Relaxed point defects in Ca3MgO4 (Cmmm)

Each is one defect in a periodic cell, named by the atoms that it adds and removes. Nearby atoms may have rearranged, and its site needn't be the most stable one. Unless it was free, the lattice is the bulk crystal's, which may come from another functional.

Rh in place of one Mg atom (Ca27Mg8O36Rh, charge +3, atomic moments summing to 1.9 μB), loosely relaxed in r2SCAN:
72
Lattice="0 9.3293 -3.3015 0 0 -9.9046 -9.9036 4.6647 0" pbc="T T T"
Ca -1.65 6.993 -11.559
O -8.302 9.326 -11.561
O -4.898 9.327 -11.557
O -1.748 9.325 -11.557
Ca -8.287 11.638 -11.535
Ca -4.913 11.639 -11.536
O -3.321 2.27 -9.908
Rh -6.598 4.663 -9.91
Ca -3.237 4.664 -9.912
O -6.601 6.63 -9.909
O -9.876 7.06 -9.91
O -3.323 7.058 -9.908
Mg -9.898 9.323 -9.895
Mg -3.306 9.32 -9.898
Ca -0.056 9.329 -9.882
Ca -6.602 9.419 -9.899
O -9.893 11.61 -9.915
O -6.6 11.756 -9.931
O -8.015 4.661 -8.388
O -5.186 4.663 -8.386
Ca -1.647 2.325 -8.261
O -1.552 4.662 -8.252
Ca -1.646 6.989 -8.26
O -8.333 9.317 -8.279
O -4.868 9.319 -8.279
O -1.748 9.327 -8.257
Ca -8.254 11.66 -8.253
Ca -8.282 7.02 -8.227
Ca -4.917 7.022 -8.227
O -3.307 2.281 -6.615
Ca -3.243 4.663 -6.576
O -6.6 6.891 -6.627
O -9.896 7.051 -6.612
O -3.304 7.051 -6.612
Mg -9.902 9.33 -6.61
Ca -6.601 9.328 -6.609
Mg -3.296 9.328 -6.605
Ca -0.054 9.33 -6.636
O -9.896 11.606 -6.602
O -6.6 11.765 -6.587
Mg -6.601 4.673 -6.529
Ca -4.944 2.332 -4.951
Ca -1.649 2.33 -4.956
O -8.152 4.662 -4.957
O -5.049 4.663 -4.957
O -1.547 4.663 -4.958
Ca -8.256 6.994 -4.963
Ca -4.945 6.994 -4.962
Ca -1.65 7.001 -4.954
O -1.745 9.326 -4.96
Ca -8.282 11.633 -4.986
Ca -4.918 11.635 -4.985
O -8.33 9.337 -4.936
O -4.868 9.337 -4.938
Mg -6.6 4.655 -3.386
O -3.304 2.276 -3.3
Ca -3.239 4.665 -3.336
O -6.6 6.901 -3.283
O -9.892 7.047 -3.3
O -3.308 7.049 -3.301
Ca -6.597 9.239 -3.314
Mg -9.892 9.339 -3.317
Mg -3.305 9.336 -3.319
Ca -0.059 9.331 -3.304
O -9.878 11.598 -3.305
O -6.599 12.026 -3.305
Ca -1.644 2.332 -1.653
O -1.549 4.662 -1.66
Ca -8.288 7.014 -1.679
Ca -4.91 7.015 -1.679
O -8.014 4.662 -1.525
O -5.184 4.664 -1.528

Rh in place of one Mg atom (Ca27Mg8O36Rh, charge -1, atomic moments summing to 2 μB), loosely relaxed in r2SCAN:
72
Lattice="0 9.3293 -3.3015 0 0 -9.9046 -9.9036 4.6647 0" pbc="T T T"
Ca -1.648 6.998 -11.56
O -8.374 9.328 -11.565
O -4.827 9.329 -11.555
O -1.749 9.329 -11.567
Ca -8.236 11.682 -11.566
O -3.305 2.268 -9.911
Ca -9.837 4.663 -9.908
Rh -6.6 4.662 -9.91
Ca -3.362 4.659 -9.909
Mg -0.005 4.669 -9.918
O -0.009 6.908 -9.904
O -9.894 7.056 -9.908
O -6.601 7.144 -9.91
O -3.31 7.054 -9.911
Mg -3.321 9.333 -9.917
Ca -0.034 9.325 -9.884
Ca -6.608 9.389 -9.914
O -6.599 11.766 -9.905
Ca -1.648 2.333 -8.264
Ca -4.962 2.353 -8.269
O -1.55 4.66 -8.27
Ca -8.234 6.986 -8.265
Ca -4.969 6.984 -8.265
Ca -1.664 6.985 -8.26
O -1.78 9.325 -8.263
Ca -8.258 11.668 -8.258
O -8.357 9.337 -8.245
O -4.851 9.338 -8.249
O -8.253 4.669 -8.093
O -4.946 4.669 -8.091
O -3.293 2.243 -6.605
O -0.006 2.417 -6.606
Mg -6.601 4.663 -6.595
Ca -3.261 4.662 -6.582
O -6.599 6.928 -6.601
O -0.004 6.906 -6.615
O -3.292 7.082 -6.599
Mg -9.881 9.328 -6.608
Ca -6.601 9.328 -6.607
Mg -3.317 9.326 -6.607
Ca -0.036 9.326 -6.634
O -6.6 11.726 -6.615
Ca -4.944 2.341 -4.954
Ca -1.649 2.333 -4.955
O -8.163 4.663 -4.955
O -5.036 4.664 -4.957
O -1.517 4.671 -4.953
Ca -8.256 6.987 -4.961
Ca -4.942 6.989 -4.957
Ca -1.63 7.011 -4.954
O -8.349 9.319 -4.964
O -4.842 9.32 -4.971
Ca -8.231 11.672 -4.951
O -1.746 9.335 -4.944
O -3.292 2.242 -3.307
O -0.001 2.415 -3.308
Mg -6.596 4.664 -3.32
Ca -3.26 4.662 -3.33
O -6.601 6.889 -3.311
O -3.288 7.081 -3.31
Mg -9.88 9.323 -3.298
Ca -6.592 9.266 -3.302
Mg -3.291 9.318 -3.296
O -6.6 11.512 -3.303
O -9.89 11.595 -3.303
O -8.254 4.658 -1.821
O -4.945 4.658 -1.821
Ca -1.648 2.333 -1.651
Ca -4.966 2.342 -1.648
O -1.547 4.666 -1.646
Ca -8.235 6.975 -1.645
Ca -4.966 6.976 -1.648

Rh in place of one Mg atom (Ca27Mg8O36Rh, charge -3), loosely relaxed in r2SCAN:
72
Lattice="0 9.3293 -3.3015 0 0 -9.9046 -9.9036 4.6647 0" pbc="T T T"
Ca -0.024 9.327 -13.072
Ca -8.233 11.71 -11.596
Ca -1.681 6.971 -11.517
O -8.38 9.325 -11.544
O -4.813 9.326 -11.54
O -1.799 9.316 -11.475
O -3.294 2.236 -9.866
O -0.024 2.413 -9.863
O -0.021 6.903 -9.884
O -3.298 7.069 -9.866
Mg -9.873 9.306 -9.915
Mg -3.345 9.311 -9.906
Ca -6.608 9.436 -9.927
O -6.608 11.826 -9.906
Ca -3.302 4.652 -9.782
O -6.609 7.301 -9.844
Ca -0.06 9.317 -9.824
Ca -4.984 2.381 -8.294
Ca -8.23 6.965 -8.292
Ca -4.99 6.965 -8.293
Ca -1.659 2.327 -8.216
O -1.526 4.659 -8.18
Ca -1.666 6.984 -8.228
O -8.402 9.333 -8.241
O -4.817 9.334 -8.245
O -1.8 9.328 -8.213
Ca -8.273 11.661 -8.247
O -8.328 4.672 -7.987
O -4.887 4.674 -7.989
Mg -6.608 4.661 -6.77
O -6.606 11.514 -6.722
O -3.298 2.246 -6.58
O -0.024 2.41 -6.586
O -6.606 6.866 -6.612
O -0.015 6.915 -6.602
O -3.277 7.086 -6.585
Mg -9.883 9.349 -6.588
Ca -6.61 9.281 -6.621
Mg -3.344 9.345 -6.581
Ca -0.098 9.336 -6.568
Ca -3.252 4.669 -6.52
Ca -8.284 7.007 -4.975
Ca -4.917 7.008 -4.975
O -8.376 9.32 -4.983
O -4.851 9.319 -4.987
Ca -4.942 2.333 -4.943
Ca -1.655 2.335 -4.933
O -8.208 4.67 -4.884
O -4.999 4.671 -4.883
O -1.496 4.676 -4.919
Ca -1.61 7.031 -4.92
O -1.847 9.34 -4.904
Ca -8.182 11.727 -4.939
Mg -6.6 4.777 -3.61
O -6.603 6.971 -3.44
O -3.283 2.249 -3.301
O -0.013 2.425 -3.299
Ca -3.197 4.667 -3.269
O -0.018 6.903 -3.258
O -3.29 7.093 -3.3
Ca -6.602 9.243 -3.303
Mg -9.852 9.331 -3.254
Mg -3.34 9.331 -3.282
O -6.606 11.385 -3.234
Ca -1.657 2.33 -1.612
Ca -5.021 2.395 -1.641
O -8.671 4.658 -1.595
O -4.548 4.66 -1.618
O -1.464 4.654 -1.603
Ca -8.201 6.913 -1.615
Ca -5.016 6.914 -1.617
Rh -6.607 4.643 -1.136

Rh in place of one Mg atom (Ca27Mg8O36Rh, charge -2, atomic moments summing to 1.1 μB), relaxed in r2SCAN:
72
Lattice="0 9.3293 -3.3015 0 0 -9.9046 -9.9036 4.6647 0" pbc="T T T"
Ca -1.65 6.996 -11.56
O -8.376 9.332 -11.564
O -4.818 9.325 -11.551
Ca -8.224 11.743 -11.576
O -1.769 9.326 -11.536
Rh -6.734 4.377 -10.042
O -3.299 2.265 -9.914
Ca -9.762 4.654 -9.857
Ca -3.397 4.658 -9.947
Mg -0.013 4.683 -9.918
O -0.021 6.897 -9.894
O -9.889 7.051 -9.902
O -3.312 7.058 -9.908
O -6.609 7.173 -9.917
Mg -3.351 9.333 -9.932
Ca -6.624 9.391 -9.92
O -6.602 11.769 -9.898
Ca -0.088 9.326 -9.834
Ca -1.645 2.328 -8.27
Ca -4.972 2.358 -8.284
O -1.561 4.654 -8.297
Ca -8.23 6.969 -8.256
Ca -4.995 6.968 -8.285
Ca -1.676 6.969 -8.257
O -4.858 9.341 -8.256
Ca -8.264 11.681 -8.251
O -8.366 9.343 -8.23
O -1.805 9.323 -8.212
O -4.954 4.66 -8.118
O -8.336 4.718 -7.893
O -3.294 2.236 -6.607
O -0.023 2.447 -6.593
Mg -6.633 4.657 -6.612
Ca -3.28 4.661 -6.62
O -6.593 6.946 -6.593
O -0.009 6.91 -6.615
O -3.296 7.073 -6.607
Mg -9.886 9.321 -6.589
Ca -6.596 9.337 -6.604
Mg -3.322 9.341 -6.622
Ca -0.027 9.329 -6.599
O -6.594 11.728 -6.626
Ca -1.649 2.338 -4.955
Ca -4.943 2.35 -4.956
O -5.028 4.665 -4.995
O -1.501 4.677 -5.004
Ca -8.255 6.974 -4.962
Ca -4.932 6.983 -4.964
Ca -1.622 7.027 -4.957
O -8.342 9.309 -4.962
O -4.83 9.323 -4.989
O -8.169 4.664 -4.899
O -1.737 9.339 -4.926
Ca -8.219 11.673 -4.935
Ca -3.202 4.672 -3.374
O -3.28 2.239 -3.317
O -0.001 2.428 -3.308
Mg -6.571 4.67 -3.298
O -6.594 6.886 -3.313
O -0.001 6.913 -3.299
O -3.276 7.119 -3.324
Mg -9.846 9.332 -3.271
Ca -6.581 9.259 -3.301
Mg -3.272 9.322 -3.308
O -6.592 11.439 -3.299
O -4.8 4.702 -1.937
O -8.263 4.658 -1.834
O -1.512 4.662 -1.663
Ca -1.643 2.327 -1.642
Ca -4.977 2.391 -1.649
Ca -8.226 6.964 -1.628
Ca -4.965 6.955 -1.645

Rh in place of one Mg atom (Ca27Mg8O36Rh, atomic moments summing to 1 μB), loosely relaxed in r2SCAN:
72
Lattice="0 9.3293 -3.3015 0 0 -9.9046 -9.9036 4.6647 0" pbc="T T T"
Ca -1.649 6.994 -11.559
O -8.385 9.327 -11.561
O -4.814 9.327 -11.558
O -1.73 9.326 -11.562
Ca -8.235 11.657 -11.58
Ca -4.964 11.656 -11.581
Ca -4.965 6.998 -11.539
O -3.305 2.272 -9.91
Rh -6.598 4.663 -9.909
Ca -3.319 4.665 -9.909
Mg 0 4.673 -9.918
O -9.894 7.057 -9.908
O -3.304 7.058 -9.908
O -6.6 7.179 -9.91
Mg -3.31 9.337 -9.919
Ca -0.007 9.33 -9.905
Ca -6.602 9.413 -9.912
O -9.897 11.593 -9.916
O -6.6 11.792 -9.91
Ca -1.646 2.33 -8.265
O -8.121 4.67 -8.259
O -5.076 4.669 -8.256
O -1.563 4.663 -8.261
Ca -8.233 7.012 -8.274
Ca -4.967 7.011 -8.273
Ca -1.652 6.993 -8.261
O -1.733 9.328 -8.26
Ca -8.255 11.667 -8.254
O -8.364 9.343 -8.244
O -4.835 9.344 -8.246
O -3.301 2.263 -6.615
Mg -6.599 4.663 -6.6
Ca -3.288 4.664 -6.603
O -6.6 6.916 -6.606
O -9.9 7.064 -6.616
O -3.3 7.063 -6.614
Mg -9.884 9.33 -6.609
Ca -6.6 9.329 -6.608
Mg -3.316 9.329 -6.605
Ca -0.007 9.33 -6.611
O -9.9 11.595 -6.601
O -6.6 11.741 -6.608
Ca -4.944 2.338 -4.953
Ca -1.648 2.33 -4.956
O -8.158 4.661 -4.956
O -5.04 4.662 -4.957
O -1.564 4.662 -4.955
Ca -8.258 6.985 -4.961
Ca -4.944 6.986 -4.96
Ca -1.645 6.996 -4.954
O -8.364 9.31 -4.969
O -4.836 9.31 -4.971
O -1.733 9.327 -4.953
Ca -8.233 11.643 -4.941
Ca -4.967 11.642 -4.94
O -3.3 2.265 -3.297
Mg -6.6 4.664 -3.314
Ca -3.288 4.664 -3.31
O -6.6 6.865 -3.305
O -9.899 7.066 -3.299
O -3.304 7.064 -3.299
Ca -6.597 9.245 -3.302
Mg -9.889 9.321 -3.296
Mg -3.297 9.32 -3.296
O -6.6 11.478 -3.304
O -9.897 11.598 -3.306
O -8.123 4.657 -1.656
O -5.077 4.656 -1.656
O -1.566 4.663 -1.653
Ca -1.649 2.329 -1.649
Ca -8.236 6.998 -1.635
Ca -9.88 4.664 -0.005

Rh in place of one Mg atom (Ca27Mg8O36Rh, charge +2, atomic moments summing to 1 μB), loosely relaxed in r2SCAN:
72
Lattice="0 9.3293 -3.3015 0 0 -9.9046 -9.9036 4.6647 0" pbc="T T T"
Ca -1.651 6.994 -11.557
O -8.315 9.325 -11.558
O -4.89 9.33 -11.559
O -1.748 9.329 -11.554
Ca -4.932 11.644 -11.547
Ca -8.271 11.651 -11.545
O -3.315 2.264 -9.906
Rh -6.603 4.661 -9.904
Ca -3.27 4.659 -9.925
O -6.602 6.728 -9.91
O -9.888 7.056 -9.908
O -3.315 7.057 -9.906
Mg -9.901 9.325 -9.899
Mg -3.304 9.317 -9.905
Ca -0.031 9.326 -9.889
Ca -6.606 9.378 -9.899
O -9.898 11.596 -9.911
O -6.601 11.734 -9.919
O -5.192 4.662 -8.378
Ca -1.652 2.334 -8.257
O -8.083 4.662 -8.309
O -1.565 4.666 -8.259
Ca -1.646 6.994 -8.257
O -8.346 9.32 -8.265
O -4.865 9.317 -8.273
O -1.745 9.331 -8.257
Ca -8.257 11.658 -8.251
Ca -4.948 11.656 -8.255
Ca -8.266 7.006 -8.241
Ca -4.935 7.014 -8.243
O -3.311 2.275 -6.614
Mg -6.623 4.673 -6.56
Ca -3.254 4.659 -6.582
Mg -0.001 4.658 -6.61
O -6.599 6.902 -6.616
O -3.309 7.047 -6.614
O -9.898 7.063 -6.609
Ca -6.601 9.33 -6.607
Mg -3.301 9.33 -6.603
Ca -0.043 9.326 -6.632
O -9.895 11.606 -6.597
O -6.602 11.753 -6.596
Ca -1.65 2.333 -4.957
O -5.052 4.661 -4.966
O -1.558 4.665 -4.954
Ca -8.255 6.996 -4.955
Ca -4.947 6.996 -4.958
Ca -1.649 7.003 -4.956
O -1.737 9.328 -4.955
Ca -8.268 11.639 -4.97
Ca -4.934 11.648 -4.973
O -8.149 4.663 -4.947
O -8.338 9.335 -4.942
O -4.86 9.333 -4.946
Mg -6.578 4.656 -3.362
O -3.304 2.263 -3.304
Ca -3.266 4.661 -3.319
O -6.601 6.917 -3.29
O -9.895 7.044 -3.298
O -3.303 7.054 -3.303
Mg -9.892 9.336 -3.308
Ca -6.6 9.275 -3.314
Mg -3.304 9.328 -3.314
Ca -0.028 9.325 -3.295
O -9.889 11.591 -3.305
O -6.601 11.926 -3.305
Ca -1.649 2.331 -1.653
O -1.55 4.662 -1.66
Ca -8.275 7.012 -1.666
Ca -4.928 7.003 -1.668
O -5.129 4.663 -1.598
O -8.008 4.664 -1.531

Rh in place of one Mg atom (Ca27Mg8O36Rh, charge +3, atomic moments summing to 1.9 μB), relaxed in HSE06:
72
Lattice="0 9.3293 -3.3015 0 0 -9.9046 -9.9036 4.6647 0" pbc="T T T"
Ca -1.646 6.996 -11.56
O -8.293 9.329 -11.561
O -4.907 9.328 -11.558
O -1.742 9.327 -11.555
Ca -8.291 11.645 -11.539
O -3.321 2.268 -9.909
Rh -6.6 4.663 -9.909
Ca -3.243 4.664 -9.91
O -6.602 6.588 -9.91
O -9.88 7.059 -9.908
O -3.32 7.059 -9.909
Mg -9.898 9.32 -9.893
Mg -3.302 9.321 -9.894
Ca -0.058 9.327 -9.878
Ca -6.601 9.43 -9.903
O -9.89 11.613 -9.916
O -6.601 11.758 -9.93
O -8.006 4.662 -8.414
O -5.195 4.662 -8.416
Ca -1.651 2.327 -8.259
O -1.555 4.662 -8.253
Ca -1.644 6.987 -8.26
O -8.329 9.316 -8.278
O -4.876 9.315 -8.281
O -1.746 9.327 -8.255
Ca -8.258 11.664 -8.25
Ca -4.909 2.315 -8.235
Ca -8.283 7.015 -8.228
Ca -4.916 7.015 -8.23
O -3.309 2.286 -6.613
Ca -3.242 4.663 -6.578
Mg -0.007 4.664 -6.609
O -6.6 6.887 -6.625
O -9.894 7.046 -6.615
O -3.305 7.048 -6.617
Ca -6.6 9.328 -6.607
Mg -3.289 9.329 -6.605
Ca -0.053 9.329 -6.637
O -9.894 11.61 -6.598
O -6.6 11.768 -6.589
Mg -6.601 4.669 -6.524
Ca -1.648 2.33 -4.957
O -8.152 4.663 -4.957
O -5.047 4.662 -4.956
O -1.549 4.662 -4.959
Ca -8.259 6.992 -4.963
Ca -4.94 6.992 -4.964
Ca -1.652 7.003 -4.955
O -1.739 9.328 -4.962
Ca -8.283 11.64 -4.986
Ca -4.916 11.64 -4.987
Ca -4.941 2.332 -4.95
O -8.326 9.34 -4.934
O -4.872 9.339 -4.936
Mg -6.599 4.657 -3.389
O -3.305 2.281 -3.299
Ca -3.238 4.665 -3.337
O -6.599 6.897 -3.285
O -9.892 7.04 -3.299
O -3.309 7.044 -3.297
Ca -6.599 9.225 -3.312
Mg -9.898 9.337 -3.32
Mg -3.3 9.336 -3.322
Ca -0.053 9.328 -3.305
O -9.879 11.597 -3.308
O -6.599 12.068 -3.305
Ca -1.646 2.334 -1.654
O -1.554 4.664 -1.66
Ca -8.291 7.012 -1.678
Ca -4.91 7.011 -1.676
O -8.004 4.665 -1.497
O -5.194 4.664 -1.499

Rh in place of one Mg atom (Ca27Mg8O36Rh, charge +2, atomic moments summing to 1 μB), loosely relaxed in HSE06:
72
Lattice="0 9.3293 -3.3015 0 0 -9.9046 -9.9036 4.6647 0" pbc="T T T"
Ca -0.025 9.328 -13.197
Ca -1.651 6.991 -11.558
O -8.309 9.324 -11.559
O -4.897 9.33 -11.559
O -1.743 9.325 -11.553
Ca -4.934 11.647 -11.55
Ca -8.271 11.655 -11.548
O -3.313 2.266 -9.906
Rh -6.598 4.661 -9.911
Ca -3.274 4.663 -9.92
O -6.602 6.71 -9.907
O -9.887 7.058 -9.91
O -3.314 7.06 -9.908
Mg -9.902 9.326 -9.897
Mg -3.305 9.32 -9.904
Ca -0.035 9.328 -9.891
Ca -6.605 9.389 -9.904
O -9.898 11.603 -9.91
O -6.602 11.739 -9.916
O -5.197 4.662 -8.4
Ca -1.648 2.329 -8.262
O -8.067 4.662 -8.33
O -1.567 4.663 -8.255
Ca -1.651 6.989 -8.26
O -8.337 9.32 -8.27
O -4.876 9.316 -8.275
O -1.744 9.328 -8.256
Ca -4.947 11.656 -8.256
Ca -8.265 7.002 -8.242
Ca -4.935 7.009 -8.245
Ca -8.258 11.658 -8.25
O -3.308 2.284 -6.615
Mg -6.623 4.673 -6.553
Ca -3.251 4.663 -6.578
O -6.599 6.903 -6.614
O -3.308 7.045 -6.614
O -9.898 7.058 -6.609
Mg -9.899 9.323 -6.61
Ca -6.603 9.329 -6.606
Mg -3.303 9.334 -6.603
Ca -0.049 9.329 -6.636
O -9.898 11.613 -6.597
O -6.603 11.752 -6.599
Ca -1.649 2.33 -4.954
O -5.046 4.66 -4.962
O -1.556 4.661 -4.958
Ca -8.255 6.996 -4.957
Ca -4.946 6.994 -4.96
Ca -1.65 6.999 -4.952
O -1.732 9.324 -4.957
Ca -8.267 11.642 -4.969
Ca -4.939 11.651 -4.97
O -8.157 4.662 -4.947
O -8.331 9.336 -4.937
O -4.869 9.332 -4.944
Mg -6.58 4.655 -3.361
O -3.304 2.27 -3.301
Ca -3.26 4.664 -3.324
O -6.602 6.914 -3.296
O -9.892 7.04 -3.297
O -3.306 7.052 -3.301
Mg -9.897 9.337 -3.308
Ca -6.599 9.264 -3.309
Mg -3.303 9.33 -3.315
O -9.89 11.594 -3.305
O -6.604 11.942 -3.304
Ca -1.647 2.328 -1.65
O -1.557 4.66 -1.659
Ca -8.269 7.007 -1.663
Ca -4.934 6.999 -1.665
O -5.132 4.663 -1.584
O -8.007 4.662 -1.509

Rh in place of one Mg atom (Ca27Mg8O36Rh, charge +1), relaxed in HSE06:
72
Lattice="0 9.3293 -3.3015 0 0 -9.9046 -9.9036 4.6647 0" pbc="T T T"
Ca -1.649 6.998 -11.559
O -8.331 9.329 -11.561
O -4.871 9.33 -11.558
O -1.732 9.331 -11.562
Ca -8.251 11.659 -11.556
Ca -4.948 11.659 -11.559
O -3.307 2.262 -9.907
Rh -6.597 4.663 -9.912
Ca -3.305 4.661 -9.908
O -6.599 6.826 -9.907
O -9.892 7.06 -9.911
O -3.309 7.062 -9.91
Mg -9.901 9.326 -9.905
Ca -6.603 9.347 -9.91
Mg -3.303 9.325 -9.909
Ca -0.015 9.327 -9.899
O -9.896 11.599 -9.914
O -6.598 11.731 -9.913
Ca -1.647 2.333 -8.26
O -8.069 4.662 -8.316
O -5.133 4.662 -8.313
O -1.564 4.667 -8.261
Ca -8.253 6.995 -8.256
Ca -4.946 6.995 -8.254
Ca -1.648 6.997 -8.259
O -8.341 9.32 -8.266
O -4.859 9.321 -8.27
O -1.736 9.332 -8.257
Ca -8.251 11.657 -8.26
Ca -4.948 11.658 -8.256
O -3.304 2.268 -6.613
Mg -6.602 4.67 -6.581
Ca -3.281 4.661 -6.599
O -6.6 6.912 -6.611
O -9.896 7.059 -6.612
O -3.303 7.057 -6.61
Mg -9.896 9.327 -6.611
Ca -6.599 9.326 -6.607
Mg -3.303 9.326 -6.605
Ca -0.014 9.325 -6.616
O -9.895 11.595 -6.604
O -6.601 11.739 -6.603
Ca -1.647 2.334 -4.955
O -8.153 4.664 -4.955
O -5.046 4.665 -4.956
O -1.561 4.664 -4.959
Ca -8.252 7.001 -4.958
Ca -4.95 7.002 -4.958
Ca -1.645 6.999 -4.955
O -1.732 9.329 -4.954
Ca -8.255 11.663 -4.959
O -8.341 9.337 -4.947
O -4.859 9.338 -4.948
O -3.304 2.263 -3.301
Mg -6.596 4.658 -3.336
Ca -3.279 4.659 -3.315
O -6.601 6.923 -3.303
O -9.894 7.051 -3.299
O -3.305 7.054 -3.302
Mg -9.897 9.332 -3.306
Ca -6.599 9.307 -3.306
Mg -3.297 9.324 -3.308
O -9.892 11.586 -3.302
O -6.601 11.829 -3.307
Ca -9.896 13.989 -3.306
Ca -4.946 2.334 -1.657
Ca -1.649 2.335 -1.654
O -1.562 4.666 -1.651
Ca -8.249 7 -1.656
Ca -4.949 6.999 -1.658
O -8.07 4.666 -1.598
O -5.129 4.666 -1.6

Rh in place of one Mg atom (Ca27Mg8O36Rh, atomic moments summing to 1 μB), relaxed in HSE06:
72
Lattice="0 9.3293 -3.3015 0 0 -9.9046 -9.9036 4.6647 0" pbc="T T T"
Ca -1.648 6.994 -11.56
O -8.384 9.327 -11.56
O -4.815 9.327 -11.559
O -1.727 9.327 -11.563
Ca -8.233 11.654 -11.582
Ca -4.965 11.655 -11.582
Ca -4.965 6.999 -11.537
O -3.303 2.27 -9.909
Rh -6.6 4.663 -9.909
Ca -3.317 4.665 -9.908
O -9.896 7.059 -9.909
O -3.302 7.06 -9.909
O -6.6 7.159 -9.91
Mg -9.902 9.341 -9.918
Mg -3.308 9.34 -9.92
Ca -6.601 9.396 -9.913
O -9.895 11.597 -9.917
O -6.6 11.785 -9.911
Ca -1.645 2.331 -8.263
O -8.111 4.666 -8.28
O -5.088 4.667 -8.278
O -1.564 4.664 -8.262
Ca -8.233 7.009 -8.276
Ca -4.966 7.008 -8.275
Ca -1.65 6.995 -8.261
O -1.729 9.328 -8.26
Ca -8.254 11.667 -8.254
O -8.361 9.342 -8.245
O -4.837 9.342 -8.248
Ca 0.001 0.002 -6.609
O -3.301 2.266 -6.615
Mg -6.599 4.661 -6.603
Ca -3.296 4.666 -6.61
O -6.6 6.918 -6.608
O -9.899 7.063 -6.617
O -3.3 7.063 -6.616
Mg -9.883 9.33 -6.61
Ca -6.6 9.33 -6.608
Mg -3.316 9.329 -6.605
O -9.899 11.596 -6.599
O -6.6 11.741 -6.607
Ca -4.945 2.337 -4.953
Ca -1.647 2.329 -4.956
O -8.16 4.661 -4.956
O -5.039 4.661 -4.956
O -1.567 4.659 -4.956
Ca -8.256 6.985 -4.961
Ca -4.944 6.986 -4.961
Ca -1.646 6.992 -4.954
O -8.363 9.312 -4.968
O -4.839 9.312 -4.97
O -1.732 9.325 -4.951
Ca -8.232 11.645 -4.939
Ca -4.968 11.644 -4.938
Ca -0.001 0 -3.303
O -3.302 2.265 -3.297
Mg -6.601 4.668 -3.311
Ca -3.296 4.663 -3.303
O -6.6 6.874 -3.304
O -9.898 7.063 -3.298
O -3.304 7.062 -3.298
Mg -9.892 9.318 -3.296
Ca -6.598 9.262 -3.302
Mg -3.297 9.318 -3.296
O -6.599 11.497 -3.304
O -9.897 11.597 -3.306
Ca -1.65 2.328 -1.651
O -1.569 4.662 -1.652
O -8.112 4.657 -1.635
O -5.09 4.657 -1.633
Ca -8.235 6.999 -1.633
Ca -9.882 4.664 -0.006

Rh in place of one Mg atom (Ca27Mg8O36Rh, charge -1, atomic moments summing to 2 μB), relaxed in HSE06:
72
Lattice="0 9.3293 -3.3015 0 0 -9.9046 -9.9036 4.6647 0" pbc="T T T"
Ca -1.647 6.998 -11.56
O -8.376 9.329 -11.565
O -4.825 9.329 -11.556
O -1.747 9.33 -11.567
Ca -8.234 11.682 -11.572
O -3.302 2.268 -9.91
Ca -9.844 4.663 -9.908
Rh -6.6 4.662 -9.909
Ca -3.356 4.658 -9.908
Mg -0.005 4.67 -9.918
O -0.006 6.908 -9.905
O -9.899 7.054 -9.908
O -6.602 7.129 -9.911
O -3.306 7.053 -9.911
Mg -3.319 9.334 -9.917
Ca -0.023 9.325 -9.894
Ca -6.607 9.371 -9.915
O -6.6 11.757 -9.906
Ca -1.649 2.334 -8.261
Ca -4.964 2.353 -8.272
O -1.551 4.661 -8.271
Ca -8.235 6.982 -8.269
Ca -4.971 6.98 -8.269
Ca -1.66 6.986 -8.26
O -1.77 9.326 -8.262
Ca -8.258 11.669 -8.256
O -8.356 9.336 -8.243
O -4.85 9.336 -8.249
O -8.252 4.667 -8.111
O -4.948 4.667 -8.109
O -3.294 2.242 -6.604
O -0.005 2.417 -6.606
Mg -6.602 4.659 -6.604
Ca -3.273 4.662 -6.593
O -6.6 6.93 -6.604
O -0.003 6.906 -6.611
O -3.292 7.082 -6.603
Mg -9.882 9.327 -6.608
Ca -6.6 9.327 -6.607
Mg -3.316 9.326 -6.608
Ca -0.023 9.325 -6.623
O -6.6 11.724 -6.612
Ca -4.946 2.341 -4.953
Ca -1.648 2.333 -4.956
O -8.159 4.664 -4.955
O -5.039 4.664 -4.956
O -1.526 4.669 -4.954
Ca -8.253 6.987 -4.961
Ca -4.943 6.989 -4.959
Ca -1.635 7.01 -4.955
O -8.351 9.321 -4.965
O -4.843 9.321 -4.972
O -1.744 9.335 -4.943
Ca -8.228 11.677 -4.946
O -3.292 2.241 -3.307
O -0.001 2.415 -3.309
Mg -6.597 4.668 -3.31
Ca -3.272 4.662 -3.321
O -6.6 6.898 -3.309
O -3.29 7.082 -3.309
Mg -9.881 9.32 -3.298
Ca -6.593 9.284 -3.301
Mg -3.29 9.317 -3.296
O -6.598 11.527 -3.303
O -9.892 11.597 -3.305
O -8.252 4.66 -1.803
O -4.947 4.66 -1.802
Ca -1.649 2.333 -1.653
Ca -4.966 2.345 -1.645
O -1.549 4.666 -1.646
Ca -8.235 6.976 -1.641
Ca -4.966 6.976 -1.642
